Relaxed surfaces of Ti4N3 (Cmmm)

Miller indices refer to the conventional cell with roughly a = 6.0 Å, b = 8.4 Å, c = 3.0 Å. A slab's termination, or an adsorbate's site, needn't be the most stable one. Unless it was free, the lattice is the bulk crystal's, which may come from another functional.

A (201) slab (15 N and 20 Ti atoms), relaxed in r2SCAN:
35
Lattice="5.959 0 0 0.04 5.9589 0 0 0 23.2458" pbc="T T F"
N 3.726 0.736 7.295
N 0.761 3.721 7.295
N 3.741 3.716 7.327
Ti 2.311 2.295 7.48
Ti 5.179 2.285 7.504
Ti 5.18 5.145 7.457
Ti 2.32 5.163 7.504
Ti 0.762 0.757 9.537
Ti 3.699 0.755 9.535
N 2.247 2.232 9.504
N 5.225 2.224 9.513
Ti 0.78 3.694 9.535
Ti 3.735 3.71 9.463
N 2.259 5.21 9.513
N 0.735 0.73 11.623
N 3.714 0.73 11.623
Ti 2.2 2.186 11.552
Ti 5.236 2.198 11.623
N 0.755 3.71 11.623
Ti 2.233 5.221 11.623
Ti 5.268 5.233 11.694
Ti 0.708 0.703 13.709
Ti 3.73 0.705 13.711
N 5.21 2.209 13.732
Ti 0.73 3.725 13.711
N 2.244 5.195 13.732
N 5.222 5.187 13.742
Ti 3.734 3.709 13.782
Ti 5.149 2.256 15.741
Ti 2.29 5.134 15.741
Ti 2.289 2.274 15.789
Ti 5.158 5.124 15.766
N 3.728 3.703 15.919
N 3.703 0.725 15.951
N 0.749 3.698 15.951

A (010) slab (12 N and 16 Ti atoms), relaxed in r2SCAN with the first 14 atoms held:
28
Lattice="2.9993 0 0 0 5.9591 0 0 0 29.4406" pbc="T T F"
N 1.5 0 11.549
Ti 0 1.426 11.549
Ti 0 4.533 11.549
Ti 1.5 0 13.607
N 0 1.49 13.649
N 0 4.469 13.649
Ti 1.5 2.98 13.692
Ti 0 1.554 15.749
N 1.5 2.98 15.749
Ti 0 4.406 15.749
N 0 1.49 17.849
Ti 1.5 2.98 17.806
N 0 4.469 17.849
Ti 1.5 0 17.891
N 1.5 2.98 7.256
Ti 0 1.585 7.433
Ti 0 4.375 7.433
N 0 1.488 9.432
Ti 1.5 2.98 9.429
N 0 4.471 9.432
Ti 1.5 0 9.508
N 1.5 0 19.939
Ti 0 1.422 19.938
Ti 0 4.537 19.938
Ti 1.5 0 21.948
Ti 1.5 2.98 21.891
N 0 1.492 22.101
N 0 4.467 22.101
